Relaxed structures from a DFT study of Al on N's site in a stack of orthorhombic Hf0.5Zr0.5O2 between TiN(111) electrodes

They can include metastable forms and reference structures, such as a clean host or a free molecule. Learned potentials proposed many of the starting structures, and made any amorphous part.

A periodic cell (Hf36N60O144Ti80Zr36, net moment 1.3 μB), relaxed in r2SCAN:
356
Lattice="15.1531 0 0 0 10.5307 0 -2.4378 1.1262 24.9902" pbc="T T T"
Ti 1.094 2.768 0.042
Ti 10.154 2.793 0.016
Ti 4.07 2.862 0.019
Ti 1.09 8.046 0.04
Ti 4.095 8.135 0.008
Ti 2.66 0.193 0.083
Ti 2.651 5.456 0.073
N 7.177 1.103 1.039
N 8.685 3.72 1.049
N 10.211 6.317 0.992
N 1.101 1.046 1.148
N 10.244 1.04 1.074
N 4.147 1.102 1.125
N 13.246 1.076 1.09
N 2.591 3.697 1.136
N 5.637 3.745 1.067
N 11.718 3.693 1.057
N 14.732 3.692 1.094
N 1.109 6.31 1.136
N 13.237 6.32 1.059
N 4.137 6.363 1.118
N 7.159 6.368 1.054
N 11.741 8.938 1.085
N 2.593 8.961 1.14
N 5.643 9.002 1.093
N 8.678 8.961 1.059
N 14.75 8.957 1.122
Ti 8.67 7.205 2.22
Ti 7.17 9.853 2.246
Ti 14.73 1.945 2.33
Ti 2.618 1.969 2.34
Ti 5.647 1.967 2.261
Ti 8.687 1.954 2.266
Ti 11.714 1.953 2.27
Ti 1.107 4.577 2.317
Ti 4.136 4.592 2.313
Ti 7.178 4.587 2.254
Ti 10.208 4.605 2.26
Ti 13.227 4.572 2.272
Ti 2.614 7.23 2.334
Ti 5.648 7.24 2.255
Ti 11.737 7.209 2.254
Ti 14.739 7.197 2.32
Ti 13.246 9.827 2.282
Ti 1.096 9.85 2.328
Ti 4.143 9.86 2.317
Ti 10.207 9.858 2.289
N 5.652 0.213 3.507
N 8.69 0.197 3.488
N 11.727 0.199 3.516
N 4.126 2.828 3.547
N 7.162 2.828 3.484
N 10.206 2.838 3.509
N 13.216 2.839 3.543
N 5.66 5.475 3.505
N 8.704 5.46 3.483
N 11.713 5.458 3.519
N 14.737 5.459 3.548
N 4.133 8.089 3.542
N 7.177 8.093 3.487
N 10.211 8.089 3.484
N 13.233 8.091 3.536
N 2.61 0.191 3.571
N 14.739 0.201 3.565
N 1.098 2.824 3.571
N 2.618 5.454 3.564
N 1.1 8.097 3.569
Ti 8.637 3.667 4.649
Ti 7.193 1.056 4.698
Ti 10.197 1.098 4.731
Ti 5.63 3.685 4.73
Ti 11.768 3.677 4.711
Ti 7.208 6.319 4.701
Ti 10.204 6.429 4.666
Ti 5.66 8.959 4.746
Ti 8.695 8.957 4.701
Ti 1.113 1.062 4.842
Ti 4.131 1.062 4.789
Ti 13.195 1.051 4.788
Ti -0.4 3.733 4.775
Ti 2.62 3.715 4.814
Ti 1.129 6.344 4.816
Ti 4.137 6.327 4.788
Ti 13.191 6.314 4.773
Ti -0.404 8.988 4.793
Ti 2.643 8.969 4.816
Ti 11.717 8.972 4.765
N 8.692 1.902 5.914
N 5.698 1.956 5.926
N 7.22 4.588 5.879
N 5.673 7.216 5.92
N 8.711 7.188 5.904
N 11.727 7.259 5.946
N 10.19 9.838 5.901
N 7.16 9.871 5.893
N 2.639 1.922 6.006
N -0.445 1.968 5.996
N 11.682 1.98 5.958
N 1.123 4.582 5.979
N 4.159 4.56 5.988
N 13.152 4.644 6.026
N -0.425 7.235 5.975
N 2.638 7.185 5.988
N 4.161 9.825 5.955
N 1.086 9.863 6.02
N 13.188 9.896 5.976
Ti 7.227 2.866 6.992
Ti 5.761 5.439 6.986
Ti 7.216 8.099 6.988
Ti 10.185 8.108 7.047
Ti 8.668 10.64 7.025
Ti 5.635 10.76 7.032
Ti 1.093 2.849 7.141
Ti 4.215 2.802 7.14
Ti 13.211 2.887 7.075
Ti 8.755 5.438 7.114
Ti -0.393 5.471 7.056
Ti 1.101 8.108 7.141
Ti 4.201 8.109 7.115
Ti 13.269 8.19 7.083
Ti 11.618 10.747 7.064
Ti 10.166 2.656 7.202
Ti 2.655 5.4 7.161
Ti 2.684 10.651 7.166
Ti -0.519 10.767 7.174
Ti 11.862 5.772 7.319
N 10.435 4.543 7.535
O 7.139 6.351 8.126
O 5.809 9.029 8.114
O 5.824 3.703 8.152
O 1.233 1.137 8.335
O -0.562 3.637 8.391
O 1.136 6.407 8.363
O -0.567 8.804 8.441
O 8.695 8.826 8.408
O 4.231 0.945 8.479
O 9.919 0.938 8.452
O 8.505 3.376 8.522
O 11.835 2.74 8.601
Zr 2.691 2.295 9.545
O 11.929 5.644 9.537
Zr 10.361 4.355 9.614
Zr 0.731 4.736 9.586
Zr 2.62 7.562 9.573
Zr 10.457 9.697 9.586
Zr 0.696 10.047 9.595
Zr 8.069 1.753 9.731
Zr 8.248 6.992 9.698
Zr 13.123 1.721 9.779
Zr 4.958 4.396 9.842
Zr 13.111 7.174 9.801
Zr 4.86 9.62 9.816
O 6.62 0.559 10.624
O 6.624 3.138 10.739
O 6.775 5.821 10.731
O 6.523 8.464 10.723
O 11.713 0.574 10.843
O 11.663 8.403 10.833
O 1.802 0.75 10.997
O 1.396 3.303 10.983
O 11.655 3.326 11.039
O 1.756 5.997 11.031
O 9.106 8.402 11.041
O 1.318 8.574 11.009
O 9.16 3.078 11.111
O -0.865 5.604 11.068
O 9.173 11.016 11.098
O 4.005 2.91 11.188
O 9.4 5.777 11.16
O -0.764 10.784 11.21
O 3.933 8.145 11.283
O -1.082 2.797 11.36
O 14.02 8.105 11.499
O 4.422 5.439 11.615
O 4.375 10.703 11.606
Hf 7.697 9.727 11.894
Hf 5.527 1.798 12.02
Hf 7.784 4.449 11.959
Hf 5.549 7.082 12.005
Hf 10.591 1.852 12.098
Hf 12.989 4.389 12.136
Hf 12.913 9.697 12.092
Hf 0.486 1.798 12.19
Hf 2.729 4.467 12.158
Hf 0.464 7.08 12.209
Hf 2.704 9.705 12.153
Hf 10.319 7.36 12.343
O 11.741 5.859 12.979
O 6.907 0.643 13.252
O 6.491 3.301 13.261
O 6.924 5.928 13.287
O 6.484 8.578 13.284
O 11.602 8.529 13.426
O 11.898 11.124 13.363
O 1.442 3.198 13.472
O 11.562 3.189 13.47
O 1.793 5.825 13.502
O 1.428 8.444 13.498
O 9.027 9.056 13.539
O 1.802 11.094 13.488
O 8.898 3.944 13.733
O 9.505 1.292 13.828
O -0.575 1.303 13.933
O 4.554 1.418 13.929
O -1.224 3.95 13.902
O 3.795 3.961 13.925
O -0.635 6.502 13.896
O 4.565 6.683 13.942
O -1.213 9.262 13.924
O 9.504 6.563 14.004
O 3.775 9.235 13.951
Zr 7.839 2.23 14.577
Zr 10.547 4.784 14.581
Zr 5.473 4.864 14.565
Zr 7.774 7.496 14.615
Zr 5.451 10.138 14.569
Zr 10.516 10.103 14.633
Zr 2.842 2.182 14.722
Zr 12.928 2.163 14.706
Zr 2.854 7.447 14.727
Zr 12.985 7.517 14.695
Zr 0.448 4.803 14.765
Zr 0.444 10.088 14.761
O 11.9 6.095 15.792
O 6.871 0.84 15.865
O 11.871 0.833 15.938
O 6.501 3.489 15.851
O 6.88 6.099 15.888
O 11.537 8.749 15.935
O 6.488 8.754 15.862
O 1.79 0.863 16.021
O 1.447 3.479 16.042
O 11.539 3.477 15.955
O 1.788 6.123 16.019
O 1.439 8.749 16.055
O 8.886 2.808 16.348
O 8.886 8.104 16.332
O 4.458 5.425 16.369
O 9.54 5.393 16.428
O 4.457 10.694 16.375
O 9.485 10.698 16.378
O -1.208 2.801 16.461
O 3.842 2.811 16.451
O -0.607 5.449 16.481
O -1.21 8.07 16.454
O 3.837 8.076 16.463
O -0.621 10.716 16.492
Hf 5.515 1.895 17.113
Hf 5.501 7.151 17.124
Hf 10.53 7.15 17.104
Hf 10.517 1.91 17.172
Hf 2.827 4.537 17.232
Hf 7.855 4.513 17.151
Hf 12.889 4.52 17.186
Hf 2.823 9.804 17.233
Hf 7.827 9.796 17.158
Hf 12.867 9.8 17.213
Hf 0.444 1.887 17.287
Hf 0.458 7.154 17.293
O 6.516 3.225 18.414
O 6.837 5.868 18.447
O 11.872 5.908 18.406
O 6.501 8.494 18.43
O 11.516 3.266 18.476
O 1.753 5.812 18.529
O 11.51 8.518 18.454
O 1.755 11.079 18.527
O 6.828 11.14 18.457
O 11.855 11.16 18.482
O 1.454 3.188 18.603
O 1.458 8.453 18.613
O 4.441 1.346 18.787
O 4.434 6.609 18.779
O 9.47 1.381 18.89
O -1.254 3.992 18.935
O 3.846 3.957 18.924
O 8.848 3.989 18.941
O 9.485 6.641 18.852
O 3.843 9.228 18.935
O -1.252 9.258 18.936
O 8.842 9.267 18.9
O -0.613 1.349 19.02
O -0.612 6.615 19.014
Zr 12.877 2.248 19.747
Zr 5.461 4.869 19.684
Zr 10.497 4.901 19.689
Zr 7.856 7.471 19.714
Zr 12.872 7.519 19.725
Zr 10.469 10.143 19.729
Zr 5.446 10.15 19.705
Zr 2.895 2.166 19.791
Zr 7.841 2.225 19.763
Zr 0.39 4.814 19.811
Zr 2.908 7.434 19.805
Zr 0.398 10.08 19.809
O 1.703 0.961 21.043
O 6.442 3.556 21.004
O 11.883 6.178 21.046
O 11.414 3.557 21.072
O 4.197 5.801 21.108
O 1.707 6.224 21.058
O 6.769 6.157 21.105
O 6.436 8.794 21.067
O 11.451 8.826 21.068
O 4.179 11.065 21.125
O 6.734 11.435 21.114
O 11.906 11.452 21.105
O 1.416 3.601 21.256
O 8.933 8.217 21.331
O 1.411 8.862 21.259
O -1.257 2.983 21.422
O 3.883 3.117 21.422
O 9.402 5.636 21.362
O -1.247 8.246 21.412
O 3.878 8.367 21.437
O 9.416 10.924 21.37
O 8.846 2.934 21.488
O -0.715 5.532 21.494
O -0.695 10.799 21.498
Hf 7.895 9.808 22.131
Hf 0.292 1.948 22.19
Hf 5.334 2.018 22.227
Hf 7.885 4.632 22.174
Hf 2.856 4.756 22.244
Hf 0.278 7.196 22.201
Hf 5.36 7.242 22.224
Hf 2.839 9.986 22.234
Hf 10.489 2.025 22.276
Hf 12.791 4.651 22.284
Hf 10.475 7.268 22.274
Hf 12.823 9.899 22.267
O 12.207 3.05 23.628
O 4.596 5.693 23.604
O 11.094 5.66 23.576
O 12.23 8.323 23.627
O 10.971 10.96 23.63
O 4.735 11.073 23.639
O 6.355 3.079 23.659
O 1.625 5.771 23.666
O 1.615 11.057 23.65
O 7.765 11.022 23.768
O 0.197 3.078 23.855
O 0.21 8.353 23.855
Ti 10.785 3.944 24.916
Ti 4.714 4.026 24.912
Ti 9.306 6.533 24.902
Ti 6.194 6.603 24.912
Ti 10.837 9.229 24.93
Ti 4.675 9.304 24.909
Ti 9.34 1.233 24.98
Ti 3.198 1.321 24.97
Ti 6.306 1.302 24.985
Ti 12.33 1.316 24.96
Ti 3.223 6.617 24.958
Ti 12.339 6.591 24.951
Ti 7.787 9.24 24.986
